Relaxed structures from a DFT study of SiMe3(NHSiMe3) adsorbed on α-cristobalite SiO2(101) with 4.9 single silanols per nm²

They can include metastable forms and reference structures, such as a clean host or a free molecule. Learned potentials proposed many of the starting structures, and made any amorphous part.

A slab (C6H35NO64Si34), relaxed in r2SCAN+rVV10 with the first 40 atoms held:
140
Lattice="12.8567 0 0 -2.0524 12.6918 0 0 0 32" pbc="T T F"
H 7.08 2.814 5
H 3.353 5.987 5
H -0.375 9.16 5
H 8.755 12.333 5
H 1.73 0.184 5.474
H 10.859 3.357 5.474
H 7.132 6.53 5.474
H 3.405 9.703 5.474
O 5.86 1.102 6.332
O 2.133 4.275 6.332
O 11.262 7.448 6.332
O 7.535 10.621 6.332
Si 6.589 2.542 6.355
Si 2.862 5.715 6.355
Si -0.866 8.888 6.355
Si 8.264 12.061 6.355
Si 2.254 0.294 6.843
O 9.267 0.518 6.773
Si 11.383 3.467 6.843
O 5.539 3.691 6.773
Si 7.656 6.64 6.843
O 1.812 6.864 6.773
Si 3.929 9.813 6.843
O 10.941 10.037 6.773
O 0 2.816 6.898
O 9.129 5.989 6.898
O 5.402 9.162 6.898
O 1.675 12.335 6.898
Si 5.232 0.017 7.345
O 2.383 1.84 7.29
Si 1.505 3.19 7.345
O 11.512 5.013 7.29
Si 10.634 6.363 7.345
O 7.785 8.186 7.29
Si 6.907 9.536 7.345
O 4.058 11.358 7.29
O 7.806 2.577 7.414
O 4.078 5.75 7.414
O 0.351 8.923 7.414
O 9.48 12.096 7.414
Si 9.108 1.721 7.849
O 10.408 2.678 7.863
Si 5.378 4.892 7.851
O 6.679 5.848 7.863
Si 1.649 8.063 7.851
O 2.952 9.018 7.865
Si 10.781 11.237 7.853
O -0.775 12.195 7.863
O 5.248 0.663 8.821
O 1.531 3.835 8.822
O 10.658 7.013 8.82
O 6.893 10.166 8.834
O 5.19 4.304 9.344
O 1.435 7.475 9.34
O 8.943 1.148 9.351
O 10.602 10.664 9.354
O 0.068 2.175 10.233
O 9.16 5.385 10.226
O 1.759 11.685 10.248
Si 4.588 0.415 10.267
Si 0.852 3.592 10.258
Si 9.975 6.785 10.258
O 5.461 8.547 10.33
Si 6.251 9.96 10.302
O 3.557 1.616 10.602
O -0.17 4.796 10.588
O 8.976 8.004 10.592
O 5.254 11.183 10.649
Si 9.408 1.401 10.881
Si 5.658 4.531 10.878
Si 1.926 7.674 10.87
Si 11.079 10.878 10.889
O 7.13 3.918 11.136
O 3.389 7.037 11.083
O -0.305 10.275 11.145
O 10.869 0.785 11.181
O 9.533 2.974 11.224
O 5.779 6.096 11.236
O 2.061 9.24 11.234
O -1.667 12.447 11.254
O 5.748 0.456 11.388
Si 12.426 1.139 11.382
O 2.006 3.607 11.394
Si 8.669 4.331 11.359
O 11.131 6.777 11.389
Si 4.916 7.454 11.402
O 7.441 9.985 11.398
Si 1.25 10.626 11.373
Si 3.333 2.749 11.739
Si -0.403 5.914 11.739
O 8.338 0.662 11.837
O 4.6 3.748 11.823
O 0.869 6.908 11.83
Si 8.754 9.113 11.757
O 10.03 10.104 11.843
Si 5.036 12.319 11.788
O -0.155 1.817 12.842
O 8.898 5.007 12.829
O 1.509 11.278 12.847
O 5.011 8.029 12.91
H 0.77 1.799 13.131
O 2.987 2.042 13.169
H 9.804 4.959 13.166
O -0.753 5.18 13.153
H 5.862 8.356 13.218
O 8.445 8.379 13.175
H 2.408 11.167 13.186
O 4.797 11.634 13.225
H -0.377 4.305 13.299
H 8.688 7.45 13.256
H 3.415 1.202 13.366
H 6.398 2.096 13.438
H 7.896 11.884 13.375
H 9.43 2.243 13.859
H 5.17 12.091 14.033
C 6.47 2.589 14.41
H 7.335 3.252 14.38
C 8.219 11.776 14.412
H 9.309 11.856 14.428
H 5.581 3.219 14.514
H 10.955 2.195 14.732
H 7.961 10.765 14.737
C 9.873 2.089 14.844
H 2.638 12.604 15.016
N 7.753 0.148 15.529
Si 9.503 0.385 15.501
H 9.519 2.885 15.503
Si 6.524 1.378 15.822
C 4.893 0.472 15.933
H 4.071 1.176 16.084
H 5.477 11.998 16.057
H 2.819 12.452 16.762
C 10.176 0.217 17.238
H 11.262 0.344 17.25
C 6.835 2.289 17.426
H 7.787 2.825 17.407
H 6.049 3.025 17.612
H 7.909 11.921 17.654
H 9.745 0.962 17.909
H 6.857 1.604 18.277

A slab (C6H35NO64Si34), relaxed in r2SCAN+rVV10 with the first 40 atoms held:
140
Lattice="12.8567 0 0 -2.0524 12.6918 0 0 0 32" pbc="T T F"
H 7.08 2.814 5
H 3.353 5.987 5
H -0.375 9.16 5
H 8.755 12.333 5
H 1.73 0.184 5.474
H 10.859 3.357 5.474
H 7.132 6.53 5.474
H 3.405 9.703 5.474
O 5.86 1.102 6.332
O 2.133 4.275 6.332
O 11.262 7.448 6.332
O 7.535 10.621 6.332
Si 6.589 2.542 6.355
Si 2.862 5.715 6.355
Si -0.866 8.888 6.355
Si 8.264 12.061 6.355
Si 2.254 0.294 6.843
O 9.267 0.518 6.773
Si 11.383 3.467 6.843
O 5.539 3.691 6.773
Si 7.656 6.64 6.843
O 1.812 6.864 6.773
Si 3.929 9.813 6.843
O 10.941 10.037 6.773
O 0 2.816 6.898
O 9.129 5.989 6.898
O 5.402 9.162 6.898
O 1.675 12.335 6.898
Si 5.232 0.017 7.345
O 2.383 1.84 7.29
Si 1.505 3.19 7.345
O 11.512 5.013 7.29
Si 10.634 6.363 7.345
O 7.785 8.186 7.29
Si 6.907 9.536 7.345
O 4.058 11.358 7.29
O 7.806 2.577 7.414
O 4.078 5.75 7.414
O 0.351 8.923 7.414
O 9.48 12.096 7.414
Si 10.774 11.238 7.849
Si 9.107 1.719 7.853
O 10.408 2.676 7.864
Si 5.378 4.892 7.855
O 6.681 5.846 7.864
Si 1.65 8.067 7.854
O 2.955 9.018 7.864
O -0.774 12.187 7.865
O 5.261 0.632 8.838
O 1.527 3.83 8.823
O 10.665 7 8.826
O 6.937 10.171 8.824
O 10.521 10.67 9.338
O 8.93 1.15 9.354
O 5.185 4.332 9.361
O 1.456 7.512 9.36
O 0.117 2.113 10.228
O 9.203 5.318 10.217
O 5.486 8.493 10.231
O 1.755 11.656 10.249
Si 4.61 0.371 10.292
Si 0.867 3.549 10.262
Si 9.989 6.734 10.26
Si 6.269 9.915 10.263
O 3.599 1.588 10.63
O -0.181 4.729 10.61
O 8.967 7.933 10.603
O 5.248 11.117 10.598
Si 9.402 1.353 10.891
Si 5.656 4.526 10.9
Si 1.915 7.695 10.902
Si 11.045 10.834 10.86
O -0.342 10.19 10.98
O 10.878 0.751 11.138
O 7.132 3.924 11.136
O 3.397 7.103 11.138
O 9.512 2.919 11.28
O 5.762 6.089 11.303
O -1.674 12.388 11.285
O 5.766 0.374 11.424
Si 12.433 1.093 11.377
O 2.032 3.589 11.381
Si 8.679 4.296 11.369
O 11.144 6.734 11.395
Si 4.943 7.476 11.377
O 2.002 9.242 11.358
O 7.428 9.924 11.39
Si 1.168 10.633 11.367
Si -0.394 5.864 11.746
O 8.35 0.57 11.828
Si 3.347 2.723 11.756
O 4.614 3.726 11.846
O 0.879 6.856 11.822
Si 8.743 9.055 11.751
O 10.019 10.045 11.834
Si 5.056 12.224 11.772
O -0.186 1.799 12.83
O 8.903 5.01 12.822
O 5.146 8.198 12.831
O 1.283 11.399 12.777
H 0.723 1.761 13.162
O 2.967 2.025 13.178
H 9.804 4.954 13.17
O -0.719 5.148 13.176
H 6.051 8.19 13.173
O 8.398 8.326 13.167
H -0.36 8.834 13.232
H 4.884 10.517 13.177
O 4.908 11.481 13.205
H -0.411 4.24 13.283
H 8.712 7.421 13.277
H 3.372 1.172 13.373
H 1.425 10.904 13.633
H 2.573 7.674 14.013
C -0.632 8.793 14.288
H 4.939 0.236 14.364
H -1.209 7.875 14.438
H -1.3 9.634 14.488
H -0.465 12.36 14.515
H 1.556 6.488 14.823
C 2.063 7.446 14.952
H 2.723 10.143 15.185
N 1.724 10.309 15.271
C 4.769 0.339 15.439
Si 0.852 8.783 15.419
C -0.317 12.374 15.598
H 4.511 1.378 15.657
H 2.83 7.32 15.721
H 5.73 0.133 15.916
H 1.53 0.693 15.958
H -1.068 11.715 16.041
Si 1.413 11.849 16.066
H -0.232 7.524 17.241
C 0.237 8.509 17.164
H -0.515 9.248 17.453
H 1.047 8.552 17.895
C 1.551 11.756 17.927
H 2.517 11.346 18.232
H 3.522 0.065 18.359
H 0.77 11.139 18.374

A slab (C6H35NO64Si34), relaxed in r2SCAN+rVV10 with the first 40 atoms held:
140
Lattice="12.8567 0 0 -2.0524 12.6918 0 0 0 32" pbc="T T F"
H 7.08 2.814 5
H 3.353 5.987 5
H -0.375 9.16 5
H 8.755 12.333 5
H 1.73 0.184 5.474
H 10.859 3.357 5.474
H 7.132 6.53 5.474
H 3.405 9.703 5.474
O 5.86 1.102 6.332
O 2.133 4.275 6.332
O 11.262 7.448 6.332
O 7.535 10.621 6.332
Si 6.589 2.542 6.355
Si 2.862 5.715 6.355
Si -0.866 8.888 6.355
Si 8.264 12.061 6.355
Si 2.254 0.294 6.843
O 9.267 0.518 6.773
Si 11.383 3.467 6.843
O 5.539 3.691 6.773
Si 7.656 6.64 6.843
O 1.812 6.864 6.773
Si 3.929 9.813 6.843
O 10.941 10.037 6.773
O 0 2.816 6.898
O 9.129 5.989 6.898
O 5.402 9.162 6.898
O 1.675 12.335 6.898
Si 5.232 0.017 7.345
O 2.383 1.84 7.29
Si 1.505 3.19 7.345
O 11.512 5.013 7.29
Si 10.634 6.363 7.345
O 7.785 8.186 7.29
Si 6.907 9.536 7.345
O 4.058 11.358 7.29
O 7.806 2.577 7.414
O 4.078 5.75 7.414
O 0.351 8.923 7.414
O 9.48 12.096 7.414
Si 5.378 4.888 7.847
Si 9.105 1.719 7.854
O 10.407 2.675 7.863
O 6.677 5.849 7.864
Si 1.654 8.065 7.857
O 2.952 9.024 7.861
Si 10.781 11.239 7.854
O -0.775 12.196 7.863
O 5.238 0.695 8.8
O 1.514 3.834 8.824
O 10.664 7.01 8.82
O 6.881 10.187 8.826
O 5.191 4.26 9.323
O 8.921 1.154 9.358
O 1.502 7.497 9.366
O 10.606 10.671 9.359
Si 4.548 0.479 10.233
O 9.145 5.399 10.232
Si 9.962 6.796 10.249
O 1.718 11.747 10.225
O 0.015 2.227 10.265
Si 0.826 3.63 10.263
O 5.397 8.606 10.3
Si 6.214 10.006 10.286
O 3.517 1.685 10.545
O 8.962 8.028 10.547
O -0.169 4.864 10.574
O 5.239 11.238 10.65
Si 9.368 1.405 10.896
Si 5.642 4.529 10.854
Si 1.931 7.75 10.913
Si 11.059 10.913 10.898
O 5.753 6.114 11.11
O 10.828 0.788 11.188
O 9.506 2.981 11.226
O 7.112 3.942 11.162
O 2.037 9.325 11.241
O -0.325 10.334 11.194
O -1.708 12.484 11.249
O 5.71 0.544 11.344
O 3.389 7.151 11.261
Si 12.377 1.171 11.399
O 1.977 3.651 11.402
Si 8.657 4.344 11.37
O 11.104 6.814 11.396
Si 4.959 7.487 11.394
O 7.41 10 11.382
Si 1.23 10.714 11.383
Si 3.306 2.781 11.722
Si -0.413 5.969 11.736
Si 8.727 9.13 11.709
O 4.574 3.782 11.816
O 0.841 6.985 11.837
O 10.001 10.117 11.837
Si 4.96 12.375 11.785
O 8.293 0.676 11.857
O 8.9 5.025 12.833
O 1.512 11.41 12.831
O -0.223 1.835 12.867
O 5.364 8.005 12.883
H 6.321 7.987 13.048
O 2.973 2.028 13.129
O -0.757 5.229 13.146
O 8.367 8.363 13.11
H 2.447 11.444 13.1
H 0.694 1.804 13.175
H 9.81 4.977 13.16
O 4.502 11.761 13.195
H 3.354 1.153 13.267
H -0.352 4.371 13.314
H 8.786 7.508 13.264
H 8.126 11.32 13.578
H 5.025 11.247 13.889
H 2.917 9.268 13.956
H 9.446 0.123 14.138
H 5.807 9.514 14.534
C 7.956 11.936 14.462
H 3.509 7.852 14.811
H 8.933 12.28 14.811
C 3.057 8.836 14.949
N 5.593 10.293 15.154
H 2.069 8.698 15.394
H 3.13 12.144 15.524
H 8.451 8.984 15.769
Si 7.055 11.022 15.815
Si 4.108 9.922 16.039
C 3.21 11.516 16.414
C 8.156 9.7 16.54
H 7.972 0.345 16.718
H 2.197 11.294 16.758
H 9.07 10.133 16.954
C 6.567 12.258 17.126
H 3.701 12.103 17.192
H 7.652 9.15 17.338
H 4.994 8.072 17.435
H 9.522 0.055 17.502
C 4.473 9.012 17.633
H 6.061 11.808 17.982
H 3.545 8.771 18.157
H 5.092 9.598 18.316

A slab (C6H35NO64Si34), relaxed in r2SCAN+rVV10 with the first 40 atoms held:
140
Lattice="12.8567 0 0 -2.0524 12.6918 0 0 0 32" pbc="T T F"
H 7.08 2.814 5
H 3.353 5.987 5
H -0.375 9.16 5
H 8.755 12.333 5
H 1.73 0.184 5.474
H 10.859 3.357 5.474
H 7.132 6.53 5.474
H 3.405 9.703 5.474
O 5.86 1.102 6.332
O 2.133 4.275 6.332
O 11.262 7.448 6.332
O 7.535 10.621 6.332
Si 6.589 2.542 6.355
Si 2.862 5.715 6.355
Si -0.866 8.888 6.355
Si 8.264 12.061 6.355
Si 2.254 0.294 6.843
O 9.267 0.518 6.773
Si 11.383 3.467 6.843
O 5.539 3.691 6.773
Si 7.656 6.64 6.843
O 1.812 6.864 6.773
Si 3.929 9.813 6.843
O 10.941 10.037 6.773
O 0 2.816 6.898
O 9.129 5.989 6.898
O 5.402 9.162 6.898
O 1.675 12.335 6.898
Si 5.232 0.017 7.345
O 2.383 1.84 7.29
Si 1.505 3.19 7.345
O 11.512 5.013 7.29
Si 10.634 6.363 7.345
O 7.785 8.186 7.29
Si 6.907 9.536 7.345
O 4.058 11.358 7.29
O 7.806 2.577 7.414
O 4.078 5.75 7.414
O 0.351 8.923 7.414
O 9.48 12.096 7.414
Si 10.774 11.238 7.85
Si 9.107 1.719 7.853
O 10.408 2.676 7.864
Si 5.378 4.892 7.855
O 6.681 5.846 7.864
Si 1.651 8.067 7.854
O 2.955 9.019 7.864
O -0.774 12.187 7.865
O 5.26 0.633 8.838
O 1.526 3.83 8.823
O 10.665 7 8.825
O 6.938 10.173 8.823
O 10.521 10.669 9.338
O 8.93 1.149 9.354
O 5.186 4.332 9.36
O 1.457 7.511 9.36
O 0.116 2.114 10.23
O 9.205 5.319 10.218
O 5.486 8.495 10.228
O 1.752 11.659 10.248
Si 4.609 0.373 10.292
Si 0.866 3.55 10.262
Si 9.99 6.735 10.26
Si 6.269 9.917 10.261
O 3.599 1.59 10.632
O -0.181 4.731 10.609
O 8.967 7.934 10.603
O 5.248 11.118 10.596
Si 9.403 1.353 10.891
Si 5.657 4.528 10.899
Si 1.917 7.695 10.901
Si 11.045 10.833 10.86
O -0.342 10.189 10.98
O 10.878 0.75 11.14
O 7.133 3.925 11.137
O 3.399 7.104 11.138
O 9.513 2.918 11.279
O 5.765 6.091 11.299
O -1.673 12.387 11.284
O 5.765 0.374 11.424
Si 12.432 1.093 11.378
O 2.031 3.591 11.38
Si 8.681 4.296 11.369
O 11.145 6.737 11.395
Si 4.945 7.478 11.374
O 2.003 9.243 11.355
O 7.428 9.926 11.389
Si 1.168 10.633 11.365
Si -0.394 5.866 11.745
O 8.348 0.571 11.828
Si 3.347 2.727 11.756
O 4.615 3.729 11.845
O 0.881 6.856 11.822
Si 8.742 9.056 11.75
O 10.019 10.044 11.834
Si 5.056 12.225 11.771
O -0.186 1.796 12.832
O 8.906 5.008 12.823
O 5.151 8.2 12.828
O 1.284 11.398 12.777
H 0.723 1.756 13.165
O 2.967 2.034 13.18
H 9.807 4.954 13.169
O -0.72 5.15 13.175
H 6.058 8.192 13.166
O 8.394 8.328 13.166
H -0.34 8.831 13.243
H 4.89 10.515 13.173
O 4.907 11.479 13.203
H -0.407 4.244 13.285
H 8.714 7.426 13.282
H 3.383 1.188 13.386
H 1.437 10.903 13.63
H 2.618 7.692 13.987
C -0.597 8.778 14.301
H 4.942 0.244 14.358
H -1.162 7.853 14.451
H -1.271 9.611 14.518
H -0.461 12.336 14.527
H 1.62 6.49 14.798
C 2.119 7.453 14.929
H 2.756 10.155 15.171
N 1.756 10.31 15.266
C 4.769 0.351 15.432
Si 0.899 8.775 15.415
H 4.497 1.387 15.646
C -0.307 12.35 15.608
H 2.894 7.33 15.689
H 5.734 0.162 15.911
H 1.531 0.666 15.973
H -1.048 11.681 16.055
Si 1.432 11.844 16.065
H -0.151 7.498 17.243
C 0.306 8.488 17.165
H -0.451 9.217 17.464
H 1.123 8.537 17.888
C 1.583 11.751 17.925
H 2.556 11.353 18.223
H 3.545 0.059 18.358
H 0.812 11.124 18.377
